Relaxed structures: F-43m InP(110) on R-3 BaSnF6(01-12)

3 cells of InP(110) on 2 of BaSnF6(01-12), with [1-1-2] along [2-1-10]; the film is strained by +1.5% and −4.3% in the plane and +1.0% along its normal. The learned potential PET-MAD placed the film on the substrate, for up to three pairs of terminations. DFT then relaxed up to 6 Å on each side of the interface, with the rest of the substrate held and the rest of the film rigid, and the same atoms of each slab alone.

The strained slab of F-43m InP(110) alone (33 In and 33 P atoms), relaxed in r2SCAN+rVV10:
66
Lattice="0 7.32 0 -9.7594 0 0 0 0 34.56" pbc="T T F"
P -0.586 1.429 6.535
P -7.092 3.868 6.536
P -3.839 6.309 6.536
In -2.972 1.232 7.212
In -9.478 3.672 7.212
In -6.225 6.112 7.212
In -9.698 0.377 8.782
In -6.445 2.817 8.782
In -3.191 5.257 8.782
P -7.188 0.375 8.906
P -3.935 2.815 8.906
P -0.682 5.255 8.906
P -0.675 1.563 10.948
P -7.181 4.003 10.948
P -3.928 6.443 10.948
In -3.192 1.566 11.006
In -9.698 4.006 11.006
In -6.445 6.446 11.006
In -9.702 0.369 13.075
P -7.196 0.372 13.075
In -6.449 2.809 13.075
P -3.942 2.812 13.075
In -3.196 5.249 13.075
P -0.689 5.252 13.075
In -3.196 1.589 15.176
P -0.689 1.592 15.176
In -9.702 4.029 15.176
P -7.196 4.032 15.176
In -6.449 6.469 15.176
P -3.942 6.472 15.176
In -9.702 0.369 17.277
P -7.196 0.372 17.278
In -6.449 2.809 17.277
P -3.942 2.812 17.278
In -3.196 5.249 17.277
P -0.689 5.252 17.278
In -3.196 1.589 19.379
P -0.689 1.592 19.379
In -9.702 4.029 19.379
P -7.196 4.032 19.379
In -6.449 6.469 19.379
P -3.942 6.472 19.379
In -9.702 0.369 21.48
P -7.196 0.372 21.48
In -6.449 2.809 21.48
P -3.942 2.812 21.48
In -3.196 5.249 21.48
P -0.689 5.252 21.48
In -3.191 1.565 23.544
In -9.698 4.005 23.544
In -6.445 6.445 23.544
P -0.676 1.563 23.604
P -7.182 4.003 23.604
P -3.929 6.443 23.604
P -7.189 0.364 25.652
P -3.936 2.804 25.652
P -0.683 5.245 25.652
In -9.693 0.362 25.761
In -6.44 2.802 25.761
In -3.187 5.242 25.761
In -2.975 1.224 27.336
In -9.482 3.664 27.336
In -6.229 6.104 27.336
P -0.593 1.428 28.013
P -7.1 3.868 28.013
P -3.846 6.308 28.013
